Relaxed structures: Pm-3m BaNbO3(100) on I4/mcm CuAl2(110)

6 cells of BaNbO3(100) on 5 of CuAl2(110), with [001] along [1-13]; the film is strained by +2.3% and −1.1% in the plane and −0.1% along its normal. The learned potential PET-MAD placed the film on the substrate, for up to three pairs of terminations. DFT then relaxed up to 6 Å on each side of the interface, with the rest of the substrate held and the rest of the film rigid, and the same atoms of each slab alone.

The interface (60 Al, 18 Ba, 30 Cu, 18 Nb and 54 O atoms), relaxed in r2SCAN+rVV10:
180
Lattice="7.1868 4.2355 0 -9.5824 8.4711 0 0 0 38.4" pbc="T T F"
Al -0.008 0.748 7.587
Al -0.005 3.498 7.585
Al 4.786 3.497 7.585
Al -2.404 4.984 7.587
Al 2.387 4.984 7.587
Al -7.192 7.733 7.585
Al -2.401 7.733 7.585
Al 2.391 7.733 7.585
Al -4.8 9.219 7.587
Al -0.008 9.219 7.587
Al -2.4 2.121 8.836
Al 2.391 2.121 8.836
Al -4.796 6.357 8.836
Al -0.004 6.357 8.836
Al -2.4 10.592 8.836
Cu -3.598 4.24 9.724
Cu -1.201 4.241 9.721
Cu 1.194 4.24 9.724
Cu 3.59 4.241 9.721
Cu 5.985 4.24 9.724
Cu -8.388 8.476 9.721
Cu -5.993 8.476 9.724
Cu -3.597 8.476 9.721
Cu -1.202 8.476 9.724
Cu 1.195 8.476 9.721
Al -0.005 2.123 10.424
Al -7.192 6.359 10.424
Al -2.401 6.359 10.424
Al 2.39 6.359 10.424
Al -4.797 10.594 10.424
Al -2.398 3.469 11.818
Al 2.394 3.469 11.818
Al -4.794 5.017 11.82
Al -0.003 5.017 11.82
Al 4.788 5.017 11.82
Al -4.793 7.704 11.818
Al -0.002 7.704 11.818
Al -7.19 9.252 11.82
Al -2.399 9.252 11.82
Al -2.398 11.94 11.818
Al 0 2.118 13.144
Al -7.187 6.353 13.144
Al -2.396 6.353 13.144
Al 2.396 6.353 13.144
Al -4.791 10.589 13.144
Cu -3.589 4.219 13.94
Cu -1.191 4.23 13.941
Cu 1.197 4.237 13.926
Cu 3.586 4.243 13.941
Cu 5.983 4.255 13.94
Cu -8.39 8.466 13.937
Cu -5.994 8.451 13.931
Cu -3.594 8.472 13.936
Cu -1.195 8.494 13.931
Cu 1.203 8.477 13.937
Al 2.392 2.108 14.707
Al 0.003 6.365 14.707
Al -2.396 2.119 14.755
Al -4.766 6.336 14.752
Al -2.421 10.608 14.752
Al -0.003 3.439 16.046
Al 2.398 5.034 16.046
Al -2.372 7.687 16.015
Al -4.814 9.256 16.015
Al 0 0.718 16.117
Al 4.822 3.5 16.057
Al -2.427 4.973 16.057
Al -7.216 7.724 16.065
Al 2.396 7.755 16.117
Al 0.03 9.22 16.065
Al -2.396 2.118 17.534
Al 2.357 2.099 17.509
Al -4.736 6.291 17.53
Al 0.039 6.373 17.509
Al -2.45 10.652 17.53
Cu -3.593 8.471 18.026
Cu 1.198 4.236 18.079
Cu 3.607 4.159 18.096
Cu -1.212 4.313 18.095
Cu -1.192 8.439 18.125
Cu -5.994 8.504 18.125
Cu -3.574 4.182 18.342
Cu 5.97 4.29 18.342
Cu 1.217 8.43 18.328
Cu -8.403 8.513 18.327
Al -7.186 6.354 18.571
Al -2.398 6.412 18.922
Al -4.788 10.531 18.922
Al -0.017 2.264 18.954
Al 2.413 6.208 18.955
Nb -2.394 2.117 20.519
O -0.477 2.986 20.707
Nb 1.2 4.234 20.714
O 2.875 5.483 20.707
O -2.565 6.661 20.749
O -4.62 10.28 20.748
Nb -4.477 5.59 20.755
Nb -0.689 7.815 20.776
Nb -6.495 9.124 20.776
Nb -2.707 11.35 20.754
O 2.215 2.473 20.853
O 0.183 5.996 20.853
O -5.443 7.342 20.896
O -1.741 9.597 20.897
O -3.346 3.871 20.982
O 5.744 4.598 20.982
O -8.201 8.153 21.023
O 1.017 8.787 21.024
Ba -3.592 8.47 22.641
Ba 3.998 3.547 22.69
Ba -1.6 4.922 22.69
Ba 0.356 1.432 22.782
O -2.394 2.117 22.807
O 1.199 4.234 22.8
O -4.349 5.665 22.802
Ba -7.186 6.352 22.813
Ba 2.042 7.036 22.782
O -0.846 7.746 22.81
O -6.339 9.193 22.81
O -2.835 11.275 22.802
Nb -2.394 2.116 24.78
O 2.197 2.473 24.842
O -0.601 3.176 24.838
O -3.388 3.88 24.844
Nb 1.199 4.234 24.805
O 5.786 4.588 24.844
O 2.999 5.292 24.838
Nb -4.381 5.656 24.806
O 0.201 5.995 24.842
O -5.378 7.415 24.837
Nb -0.81 7.757 24.806
O -8.182 8.116 24.831
O 0.998 8.824 24.831
Nb -6.375 9.183 24.806
O -1.806 9.525 24.837
Nb -2.803 11.284 24.806
O -2.592 6.703 24.85
O -4.592 10.237 24.85
Ba 0.4 1.41 26.827
Ba 3.994 3.528 26.827
Ba -1.596 4.939 26.827
Ba -7.186 6.351 26.827
Ba 1.997 7.057 26.827
Ba -3.592 8.469 26.827
O -2.394 2.117 26.864
O 1.199 4.235 26.864
O -4.39 5.647 26.864
O -0.797 7.765 26.864
O -6.387 9.177 26.864
O -2.793 11.294 26.864
Nb -2.395 2.119 28.91
O 2.198 2.472 28.901
O -0.599 3.176 28.915
O -3.392 3.884 28.901
Nb 1.199 4.237 28.91
O 5.792 4.59 28.901
O 2.995 5.294 28.915
Nb -4.391 5.649 28.91
O 0.202 6.002 28.901
O -2.595 6.706 28.915
O -5.388 7.413 28.901
Nb -0.797 7.766 28.91
O -8.185 8.118 28.915
O 0.998 8.824 28.915
Nb -6.387 9.178 28.91
O -1.794 9.531 28.901
O -4.592 10.236 28.915
Nb -2.794 11.296 28.91
Ba 0.405 1.416 30.816
Ba 3.999 3.534 30.816
Ba -1.591 4.946 30.816
Ba -7.181 6.357 30.816
Ba 2.002 7.063 30.816
Ba -3.588 8.475 30.816
O 1.196 4.231 30.912
O -4.393 5.643 30.912
O 4.79 6.349 30.912
O -0.8 7.761 30.912
O -6.39 9.173 30.912
O -2.796 11.29 30.912

The strained slab of Pm-3m BaNbO3(100) alone (18 Ba, 18 Nb and 54 O atoms), relaxed in r2SCAN+rVV10:
90
Lattice="7.1868 4.2355 0 -9.5824 8.4711 0 0 0 24" pbc="T T F"
O 2.199 2.465 6.934
O -3.391 3.877 6.934
O 5.793 4.583 6.934
O 0.203 5.995 6.934
O -5.387 7.407 6.934
O -1.794 9.524 6.934
O -0.596 3.171 6.959
Nb 1.201 4.231 7.022
O 2.997 5.289 6.959
Nb -4.388 5.643 7.022
Nb 4.795 6.348 7.022
O -2.593 6.701 6.959
Nb -0.795 7.76 7.022
O -8.182 8.113 6.959
O 1.001 8.819 6.959
Nb -6.385 9.172 7.022
O -4.589 10.231 6.959
Nb -2.791 11.29 7.022
Ba 0.402 1.406 8.879
Ba 3.996 3.524 8.879
O 1.201 4.229 8.935
Ba -1.594 4.936 8.879
O -4.389 5.641 8.935
O 4.794 6.347 8.935
Ba 1.999 7.054 8.879
O -0.796 7.759 8.935
Ba -3.591 8.466 8.879
O -6.386 9.171 8.935
Ba 0.003 10.583 8.879
O -2.792 11.289 8.935
O 2.199 2.464 10.984
O -0.596 3.17 10.989
O -3.39 3.876 10.984
Nb 1.201 4.229 10.983
O 5.793 4.582 10.984
O 2.998 5.288 10.989
Nb -4.388 5.641 10.983
O 0.203 5.994 10.984
Nb 4.795 6.347 10.983
O -2.592 6.7 10.989
O -5.387 7.406 10.984
Nb -0.795 7.759 10.983
O -8.182 8.112 10.989
O 1.001 8.818 10.989
Nb -6.385 9.171 10.983
O -1.793 9.524 10.984
O -4.588 10.229 10.989
Nb -2.792 11.288 10.983
Ba 0.403 1.404 12.995
Ba 3.996 3.522 12.995
O 1.202 4.229 13.032
Ba -1.594 4.934 12.995
O -4.388 5.641 13.032
O 4.795 6.347 13.032
Ba 2 7.051 12.995
O -0.794 7.759 13.032
Ba -3.59 8.463 12.995
O -6.384 9.171 13.032
Ba 0.003 10.581 12.995
O -2.791 11.288 13.032
O 2.201 2.466 15.069
O -0.596 3.17 15.083
O -3.389 3.878 15.069
Nb 1.201 4.231 15.078
O 5.794 4.584 15.069
O 2.997 5.288 15.083
Nb -4.388 5.643 15.078
O 0.204 5.996 15.069
Nb 4.795 6.348 15.078
O -2.593 6.7 15.083
O -5.385 7.408 15.069
Nb -0.795 7.76 15.078
O -8.183 8.112 15.083
O 1.001 8.818 15.083
Nb -6.385 9.172 15.078
O -1.792 9.525 15.069
O -4.589 10.23 15.083
Nb -2.791 11.29 15.078
Ba 0.408 1.41 16.984
Ba 4.001 3.528 16.984
Ba -1.589 4.94 16.984
Ba -7.178 6.351 16.984
Ba 2.005 7.057 16.984
Ba -3.585 8.469 16.984
O 1.199 4.225 17.08
O -4.391 5.637 17.08
O 4.792 6.343 17.08
O -0.797 7.755 17.08
O -6.387 9.167 17.08
O -2.794 11.285 17.08

The interface (60 Al, 18 Ba, 30 Cu, 18 Nb and 54 O atoms), relaxed in r2SCAN+rVV10:
180
Lattice="7.1868 4.2355 0 -9.5824 8.4711 0 0 0 38.4" pbc="T T F"
Al -0.003 2.121 7.577
Al -7.19 6.357 7.577
Al -2.399 6.357 7.577
Al 2.392 6.357 7.577
Al -4.795 10.592 7.577
Cu -3.593 4.236 8.012
Cu -1.198 4.237 8.016
Cu 1.199 4.236 8.012
Cu 3.593 4.237 8.016
Cu 5.99 4.236 8.012
Cu -8.385 8.473 8.016
Cu -5.988 8.471 8.012
Cu -3.594 8.473 8.016
Cu -1.197 8.471 8.012
Cu 1.197 8.473 8.016
Al -2.396 2.119 8.725
Al 2.395 2.119 8.725
Al -4.792 6.355 8.725
Al 0 6.355 8.725
Al -2.396 10.59 8.725
Al -0.001 0.754 10.118
Al -0.002 3.489 10.117
Al 4.79 3.489 10.117
Al -2.397 4.99 10.118
Al 2.395 4.99 10.118
Al -7.188 7.725 10.117
Al -2.397 7.725 10.117
Al 2.394 7.725 10.117
Al -4.792 9.226 10.118
Al -0.001 9.226 10.118
Al -2.395 2.118 11.452
Al 2.396 2.118 11.452
Al -4.791 6.354 11.452
Al 0 6.354 11.452
Al -2.395 10.589 11.452
Cu -3.593 4.236 12.204
Cu -1.198 4.236 12.204
Cu 1.198 4.236 12.204
Cu 3.593 4.236 12.204
Cu 5.989 4.236 12.204
Cu -8.385 8.471 12.204
Cu -5.989 8.471 12.204
Cu -3.593 8.471 12.204
Cu -1.198 8.471 12.204
Cu 1.198 8.471 12.204
Al 0 2.118 12.973
Al -7.187 6.353 12.973
Al -2.396 6.353 12.973
Al 2.396 6.353 12.973
Al -4.791 10.589 12.973
Al -2.414 3.498 14.323
Al 2.381 3.481 14.331
Al -4.797 5.03 14.346
Al 4.764 5.024 14.307
Al 0.03 5.081 14.28
Al -2.385 9.236 14.348
Al -2.404 11.924 14.298
Al -4.794 7.757 14.389
Al -0.008 7.781 14.382
Al -7.179 9.235 14.364
Al -7.119 6.342 15.607
Al 0.056 2.173 15.687
Al 2.378 6.402 15.709
Al -2.419 6.495 15.724
Al -4.896 10.608 15.723
Cu 5.947 4.226 16.327
Cu -1.197 4.384 16.305
Cu -8.381 8.396 16.437
Cu -3.611 4.296 16.463
Cu 1.209 4.277 16.452
Cu 3.575 4.267 16.483
Cu 1.211 8.504 16.546
Cu -3.587 8.598 16.462
Cu -6.001 8.507 16.65
Cu -1.18 8.557 16.652
Al -2.378 2.157 17.188
Al 0.129 6.281 17.524
Al -2.613 10.689 17.481
Al 2.383 2.226 17.632
Al -4.65 6.539 17.611
Al -0.031 0.991 18.19
Al -2.358 5.381 18.345
Al -7.226 6.893 18.26
Al -0.304 3.594 18.502
Al 2.356 4.788 18.723
Al -4.976 9.536 18.741
Al 5.019 3.798 18.826
Al 2.988 7.548 18.858
Al -2.508 8.245 18.851
Al 0.352 8.488 18.875
Nb 3.125 2.755 20.562
Nb 1.133 6.388 20.602
O -5.385 9.464 20.63
O 4.994 3.913 20.719
O 2.177 4.593 20.678
O 3.054 7.452 20.734
O -2.555 8.719 20.688
Nb -0.866 10.038 20.7
Nb -0.351 0.785 20.844
Nb -2.244 4.261 20.784
Nb -4.456 7.565 20.753
O 0.234 8.232 20.761
O 1.399 1.749 20.879
O -1.343 2.49 20.941
O -1.84 11.721 20.906
O -0.574 5.377 20.96
O -3.404 5.968 20.991
O -6.221 6.733 20.959
Ba -5.197 4.909 22.744
Ba 3.958 5.657 22.673
Ba -1.581 7.125 22.741
Ba -3.643 10.592 22.681
O 3.22 2.837 22.776
Ba 0.465 3.59 22.768
O 1.241 6.415 22.791
O -4.388 7.856 22.809
Ba -7.17 8.514 22.769
O -0.854 9.904 22.819
O -0.422 0.721 22.881
O -2.386 4.241 22.869
Nb -0.407 0.74 24.84
O 1.405 1.805 24.846
Nb 3.206 2.859 24.797
Nb -2.387 4.27 24.819
O 2.208 4.627 24.828
O -0.585 5.335 24.839
O -3.388 6.042 24.843
Nb 1.209 6.396 24.802
O -6.187 6.741 24.829
Nb -4.383 7.804 24.815
O 0.204 8.156 24.846
Nb -0.802 9.924 24.805
O -1.392 2.505 24.877
O 4.988 3.912 24.85
O 3.001 7.447 24.859
O -2.599 8.865 24.858
O -5.386 9.568 24.851
O -1.796 11.683 24.863
Ba 0.403 3.565 26.839
Ba -5.187 4.977 26.839
Ba 3.996 5.683 26.839
Ba -1.594 7.095 26.839
Ba -7.183 8.507 26.839
Ba -3.59 10.624 26.839
O -0.395 0.743 26.876
O 3.198 2.861 26.876
O -2.391 4.272 26.876
O 1.202 6.39 26.876
O -4.388 7.802 26.876
O -0.794 9.92 26.876
Nb -0.396 0.745 28.922
O 1.4 1.802 28.927
O -1.393 2.51 28.913
Nb 3.198 2.862 28.922
O 4.994 3.92 28.927
Nb -2.392 4.274 28.922
O 2.201 4.627 28.913
O -0.596 5.332 28.927
O -3.389 6.039 28.913
Nb 1.202 6.392 28.922
O -6.186 6.743 28.927
O 2.997 7.449 28.927
Nb -4.388 7.804 28.922
O 0.205 8.157 28.913
O -2.593 8.861 28.927
O -5.385 9.569 28.913
Nb -0.795 9.921 28.922
O -1.792 11.687 28.913
Ba 0.408 3.571 30.828
Ba -5.182 4.983 30.828
Ba 4.001 5.689 30.828
Ba -1.589 7.101 30.828
Ba -7.178 8.513 30.828
Ba -3.585 10.63 30.828
O -0.398 0.739 30.924
O 3.195 2.857 30.924
O -2.394 4.269 30.924
O 1.199 6.386 30.924
O -4.391 7.798 30.924
O -0.797 9.916 30.924

The interface (60 Al, 18 Ba, 30 Cu, 18 Nb and 54 O atoms), relaxed in r2SCAN+rVV10:
180
Lattice="7.1868 4.2355 0 -9.5824 8.4711 0 0 0 38.4" pbc="T T F"
Al -0.008 0.748 7.329
Al -0.005 3.498 7.327
Al 4.786 3.497 7.327
Al -2.404 4.984 7.329
Al 2.387 4.984 7.329
Al -7.192 7.733 7.327
Al -2.401 7.733 7.327
Al 2.391 7.733 7.327
Al -4.8 9.219 7.329
Al -0.008 9.219 7.329
Al -2.4 2.121 8.578
Al 2.391 2.121 8.578
Al -4.796 6.357 8.578
Al -0.004 6.357 8.578
Al -2.4 10.592 8.578
Cu -3.598 4.24 9.466
Cu -1.201 4.241 9.463
Cu 1.194 4.24 9.466
Cu 3.59 4.241 9.463
Cu 5.985 4.24 9.466
Cu -8.388 8.476 9.463
Cu -5.993 8.476 9.466
Cu -3.597 8.476 9.463
Cu -1.202 8.476 9.466
Cu 1.195 8.476 9.463
Al -0.005 2.123 10.166
Al -7.192 6.359 10.166
Al -2.401 6.359 10.166
Al 2.39 6.359 10.166
Al -4.797 10.594 10.166
Al -2.398 3.469 11.56
Al 2.394 3.469 11.56
Al -4.794 5.017 11.562
Al -0.003 5.017 11.562
Al 4.788 5.017 11.562
Al -4.793 7.704 11.56
Al -0.002 7.704 11.56
Al -7.19 9.252 11.562
Al -2.399 9.252 11.562
Al -2.398 11.94 11.56
Al 0 2.118 12.886
Al -7.187 6.353 12.886
Al -2.396 6.353 12.886
Al 2.396 6.353 12.886
Al -4.791 10.589 12.886
Cu -3.582 4.222 13.673
Cu -1.198 4.236 13.663
Cu 3.59 4.238 13.687
Cu 5.99 4.228 13.662
Cu 1.186 4.252 13.673
Cu -8.383 8.471 13.668
Cu -5.99 8.473 13.69
Cu -3.595 8.472 13.668
Cu -1.2 8.481 13.662
Cu 1.201 8.47 13.687
Al 2.37 2.123 14.449
Al -4.766 6.35 14.449
Al -2.365 2.115 14.47
Al -0.031 6.358 14.47
Al -2.396 10.59 14.462
Al -0.008 0.751 15.788
Al -0.02 3.491 15.8
Al 4.799 3.493 15.781
Al -2.374 4.981 15.8
Al 2.389 4.951 15.772
Al -2.387 7.722 15.789
Al -7.214 7.761 15.797
Al 2.403 7.758 15.773
Al -4.763 9.182 15.797
Al -0.008 9.216 15.781
Al 2.282 2.125 17.249
Al -4.676 6.348 17.249
Al -2.395 10.589 17.164
Al -2.273 2.128 17.25
Al -0.121 6.345 17.25
Cu 1.175 4.205 17.903
Cu 3.593 4.217 17.943
Cu -3.569 4.268 17.904
Cu 6 4.273 17.905
Cu -1.207 8.435 17.905
Cu -5.988 8.472 17.891
Cu 1.2 8.492 17.942
Cu -1.197 4.236 17.97
Cu -3.558 8.393 17.985
Cu -8.418 8.551 17.983
Al 2.396 6.354 18.087
Al -7.197 6.384 18.214
Al -4.779 10.561 18.213
Al -0.069 2.221 18.962
Al -2.322 6.249 18.962
Ba 2.668 1.75 20.887
O -0.151 2.333 20.858
Ba -3.015 3.12 20.903
Ba 0.627 5.344 20.904
O -2.237 6.136 20.859
Ba -5.057 6.713 20.887
Ba 6.207 3.813 21.016
Ba -1.407 8.888 21.018
O 3.419 4.593 21.126
O -7.792 7.327 21.145
O 1.379 8.111 21.127
O -4.178 9.611 21.145
O -1.194 4.233 22.867
O 0.809 0.711 23.035
Nb -0.189 2.463 22.963
O 1.584 3.524 22.975
Nb 3.392 4.58 22.987
O -3.972 4.942 22.975
O 5.212 5.649 23.004
Nb -2.2 6.003 22.963
O -0.413 7.052 23.004
Nb -7.773 7.416 23.021
O -3.197 7.755 23.036
Nb 1.407 8.12 22.987
O -5.985 8.469 23.04
Nb -4.197 9.521 23.021
O 4.384 2.821 23.116
O 2.399 6.351 23.08
O 0.415 9.881 23.117
O -2.392 10.586 23.102
O -0.205 2.501 24.978
O -2.183 5.966 24.978
Ba 2.593 1.77 25.067
Ba -2.988 3.171 25.052
Ba 6.189 3.885 25.07
O 3.388 4.593 25.06
Ba 0.6 5.295 25.052
Ba -4.981 6.696 25.067
O -7.778 7.429 25.067
O 1.411 8.109 25.06
Ba -1.39 8.817 25.07
O -4.192 9.509 25.067
O 0.802 0.703 27.09
Nb -0.195 2.469 27.084
O 4.395 2.821 27.09
O 1.6 3.526 27.088
O -1.195 4.233 27.09
Nb 3.398 4.586 27.084
O -3.99 4.938 27.088
O 5.193 5.644 27.088
Nb -2.192 5.998 27.084
O 2.399 6.351 27.09
O -0.396 7.056 27.088
Nb -7.781 7.41 27.084
O -3.191 7.763 27.09
Nb 1.402 8.116 27.084
O -5.986 8.468 27.088
Nb -4.188 9.528 27.084
O 0.402 9.88 27.09
O -2.393 10.586 27.088
O -0.197 2.467 29.139
O 3.397 4.585 29.139
O -2.193 5.997 29.139
O -7.783 7.408 29.139
O 1.4 8.114 29.139
O -4.19 9.526 29.139
Ba 2.595 1.763 29.188
Ba -2.995 3.175 29.188
Ba 6.189 3.881 29.188
Ba 0.599 5.293 29.188
Ba -4.991 6.705 29.188
Ba -1.398 8.822 29.188
Nb -0.204 2.47 31.067
O 1.599 3.53 31.117
Nb 3.39 4.588 31.067
O -3.991 4.942 31.117
O 5.193 5.647 31.117
Nb -2.2 6 31.067
O -0.397 7.059 31.117
Nb -7.79 7.412 31.067
Nb 1.393 8.117 31.067
O -5.987 8.471 31.117
Nb -4.196 9.529 31.067
O -2.394 10.589 31.117
O 0.801 0.706 31.151
O 4.394 2.824 31.151
O -1.196 4.236 31.151
O 2.398 6.354 31.151
O -3.192 7.766 31.151
O 0.401 9.883 31.151

The strained slab of Pm-3m BaNbO3(100) alone (18 Ba, 18 Nb and 54 O atoms), relaxed in r2SCAN+rVV10:
90
Lattice="7.1868 4.2355 0 -9.5824 8.4711 0 0 0 24" pbc="T T F"
Ba 2.604 1.765 6.999
O -0.193 2.469 6.966
Ba -2.986 3.177 6.999
Ba 6.197 3.883 6.999
O 3.401 4.587 6.966
Ba 0.607 5.295 6.999
O -2.189 5.998 6.966
Ba -4.982 6.706 6.999
O -7.779 7.41 6.966
O 1.405 8.116 6.966
Ba -1.389 8.824 6.999
O -4.185 9.528 6.966
O 0.806 0.705 8.935
Nb -0.192 2.47 8.922
O 4.4 2.822 8.935
O 1.605 3.528 8.92
O -1.19 4.234 8.935
Nb 3.402 4.587 8.922
O -3.985 4.94 8.92
O 5.198 5.646 8.92
Nb -2.188 5.999 8.922
O 2.403 6.352 8.935
O -0.392 7.058 8.92
Nb -7.778 7.411 8.922
O -3.186 7.764 8.935
Nb 1.405 8.117 8.922
O -5.981 8.47 8.92
Nb -4.185 9.529 8.922
O 0.407 9.882 8.935
O -2.388 10.588 8.92
Ba 2.603 1.764 11.03
O -0.192 2.47 10.951
Ba -2.987 3.175 11.03
Ba 6.197 3.881 11.03
O 3.402 4.588 10.951
Ba 0.607 5.293 11.03
O -2.188 5.999 10.951
Ba -4.983 6.705 11.03
O -7.778 7.411 10.951
O 1.405 8.117 10.951
Ba -1.389 8.823 11.03
O -4.184 9.529 10.951
O 0.806 0.705 13.018
Nb -0.191 2.47 13.012
O 4.399 2.823 13.018
O 1.604 3.528 13.016
O -1.191 4.234 13.018
Nb 3.402 4.588 13.012
O -3.986 4.94 13.016
O 5.197 5.646 13.016
Nb -2.188 6 13.012
O 2.403 6.352 13.018
O -0.392 7.057 13.016
Nb -7.777 7.411 13.012
O -3.187 7.764 13.018
Nb 1.406 8.117 13.012
O -5.982 8.469 13.016
Nb -4.184 9.529 13.012
O 0.406 9.882 13.018
O -2.389 10.587 13.016
Ba 2.599 1.764 15.116
O -0.193 2.468 15.067
Ba -2.991 3.176 15.116
Ba 6.193 3.882 15.116
O 3.401 4.586 15.067
Ba 0.603 5.294 15.116
O -2.189 5.998 15.067
Ba -4.987 6.706 15.116
O -7.779 7.41 15.067
O 1.404 8.116 15.067
Ba -1.394 8.824 15.116
O -4.186 9.527 15.067
Nb -0.2 2.472 16.996
O 1.603 3.531 17.045
Nb 3.394 4.589 16.996
O -3.987 4.943 17.045
O 5.197 5.649 17.045
Nb -2.196 6.001 16.996
O -0.393 7.061 17.045
Nb -7.786 7.413 16.996
Nb 1.397 8.119 16.996
O -5.983 8.473 17.045
Nb -4.192 9.531 16.996
O -2.39 10.59 17.045
O 0.805 0.708 17.08
O 4.398 2.826 17.08
O -1.192 4.237 17.08
O 2.402 6.355 17.08
O -3.188 7.767 17.08
O 0.405 9.885 17.08
